Relaxed structures from a DFT study of the aqueous cleavage of the Si-O bond of Si(OH)2-O in the ring Si(OH)2O(Si(OH)2O)3 (a cluster model of SiO2) by water (helped by H3PO4); 3 further explicit waters

They can include metastable forms and fragments. Learned potentials proposed many of the starting structures.

The reactants' complex (19 H, 20 O, 1 P and 4 Si atoms, singlet), relaxed in B3LYP-D4 in a continuum of water:
44
pbc="F F F"
O -0.264 1.257 2.616
Si 1.352 1.122 2.454
O 2.082 1.632 3.816
O 1.86 2.007 1.183
Si 1.846 2.398 -0.394
O 0.425 3.113 -0.779
O 3.081 3.399 -0.733
O 2.062 1.065 -1.293
Si 1.847 -0.525 -1.554
O 0.311 -0.678 -2.093
O 2.945 -1.084 -2.619
O 2.077 -1.379 -0.206
Si 2.169 -1.739 1.378
O 1.189 -2.982 1.721
O 3.696 -2.123 1.805
O 1.795 -0.42 2.247
O -1.025 -2.914 -1.828
O -3.032 2.11 0.188
P -2.431 0.755 -0.287
O -1.461 1.125 -1.484
O -1.701 0.001 0.784
O -3.666 0.007 -0.861
O -3.35 -1.779 -2.632
O -1.311 -2.652 0.829
O -1.347 3.588 1.429
H -0.678 3.683 0.72
H 1.939 2.539 4.125
H -0.29 2.53 -1.114
H 3.181 4.228 -0.241
H -0.141 -1.575 -2.056
H 2.945 -0.738 -3.525
H 0.239 -2.915 1.431
H 4.104 -2.921 1.437
H -1.13 -2.968 -0.841
H -0.66 -3.763 -2.121
H -2.387 2.728 0.704
H -0.8 0.402 -1.745
H -0.831 0.768 1.953
H -2.535 -2.296 -2.406
H -3.521 -0.734 -1.573
H -1.513 -1.679 0.848
H -2.036 -3.091 1.299
H -4.08 -2.417 -2.609
H -0.955 2.917 2.029

The products' complex (19 H, 20 O, 1 P and 4 Si atoms, singlet), relaxed in B3LYP-D4 in a continuum of water:
44
pbc="F F F"
O -0.834 1.03 0.618
Si -1.903 1.016 -0.61
O -3.314 1.437 0.078
O -1.993 -0.442 -1.32
Si -1.683 -2.043 -1.283
O -2.993 -2.902 -1.734
O -0.557 -2.434 -2.385
O -1.232 -2.429 0.22
Si -0.658 -2.665 1.71
O -1.618 -2.048 2.869
O 0.823 -1.978 1.86
O 1.031 3.118 -1.731
Si -0.222 2.649 -2.648
O -0.827 3.892 -3.503
O 0.356 1.434 -3.611
O -1.464 2.086 -1.76
O 1.274 -0.004 3.473
O 1.509 -0.634 -2.345
P 2.28 -0.315 -0.981
O 2.33 -1.591 -0.204
O 3.744 0.16 -1.416
O 1.664 0.901 -0.323
O -1.216 0.647 3.238
O 2.631 1.627 2.098
O -0.618 -4.291 1.888
H 0.127 0.936 0.378
H -4.142 1.353 -0.419
H -3.768 -2.922 -1.152
H 0.243 -1.862 -2.42
H -1.572 -1.081 3.062
H 1.405 -1.85 1.044
H -0.261 4.36 -4.135
H -0.241 1.026 -4.26
H 0.332 0.366 3.533
H 1.841 0.693 2.942
H 1.17 0.153 -2.856
H 1.168 -0.817 2.868
H 4.292 -0.54 -1.81
H 1.415 2.403 -1.163
H -1.742 1.3 3.724
H 2.319 1.436 1.176
H 2.391 2.55 2.272
H -1.185 0.931 2.288
H -0.3 -4.657 2.727

An intermediate (19 H, 20 O, 1 P and 4 Si atoms, singlet), relaxed in B3LYP-D4 in a continuum of water:
44
pbc="F F F"
O -0.752 0.828 2.876
Si 0.866 0.932 2.748
O 1.439 1.731 4.048
O 1.32 1.801 1.451
Si 1.668 1.788 -0.145
O 0.607 2.75 -0.931
O 3.125 2.474 -0.398
O 1.603 0.275 -0.689
Si 1.152 -1.298 -0.886
O 1.855 -2.243 -2.051
O 0.066 -0.665 -2.357
O 2.098 -1.941 0.402
Si 2.649 -1.436 1.824
O 3.006 -2.792 2.668
O 3.939 -0.427 1.698
O 1.524 -0.558 2.626
O -1.583 -2.517 -3.362
O -3.027 2.331 0.229
P -2.583 1.066 -0.554
O -1.551 1.318 -1.614
O -2.038 0.053 0.531
O -3.93 0.509 -1.102
O -3.936 -1.854 -2.052
O -1.198 4.024 0.8
O -0.322 -1.739 -0.184
H -1.396 -0.663 0.201
H 1.251 1.395 4.936
H -0.199 2.288 -1.284
H 3.885 2.142 0.104
H 2.529 -2.839 -1.691
H -0.508 -1.364 -2.773
H 3.418 -2.7 3.541
H 4.705 -0.714 1.179
H -1.292 -3.418 -3.147
H -1.681 -2.507 -4.328
H -2.289 3.004 0.485
H -0.545 0.09 -2.129
H -1.268 0.554 2.086
H -3.098 -2.106 -2.509
H -3.908 -0.447 -1.491
H -0.442 3.718 0.25
H -0.899 3.936 1.718
H -4.046 -2.503 -1.339
H -0.215 -2.276 0.616

An intermediate (19 H, 20 O, 1 P and 4 Si atoms, singlet), relaxed in B3LYP-D4 in a continuum of water:
44
pbc="F F F"
O 4.161 2.573 0.768
Si 3.135 1.353 0.445
O 3.919 -0.047 0.789
O 1.838 1.386 1.419
Si 0.329 0.825 1.689
O 0.448 -0.666 2.32
O -0.457 1.854 2.712
O -0.56 0.853 0.364
Si -1.086 1.008 -1.193
O -0.686 2.365 -2.09
O -2.023 -0.237 -1.85
O 0.394 0.18 -1.811
Si 1.822 0.741 -2.338
O 2.77 -0.475 -2.88
O 1.612 1.848 -3.525
O 2.668 1.408 -1.107
O -2.578 1.761 -0.556
O -3.487 -3.415 1.661
P -2.746 -2.076 1.196
O -1.252 -2.315 1.101
O -3.182 -1.024 2.176
O -3.35 -1.833 -0.248
O 2.681 -2.511 0.384
O 0.438 -2.227 -0.795
O -3.065 1.48 1.837
H 3.971 3.467 0.448
H 4.814 -0.181 0.44
H -0.2 -1.335 1.968
H -0.216 1.883 3.651
H -1.283 3.117 -1.97
H -1.527 -0.833 -2.431
H 2.469 -0.999 -3.638
H 0.789 2.356 -3.37
H -3.35 1.768 -1.14
H -2.843 -1.202 -0.847
H -3.238 -4.208 1.156
H -0.302 -2.274 -0.08
H -3.142 0.456 1.979
H 3.109 -1.642 0.565
H 2.549 -2.917 1.255
H 1.343 -2.337 -0.308
H 0.43 -1.296 -1.202
H -2.226 1.749 2.289
H -2.887 1.618 0.768
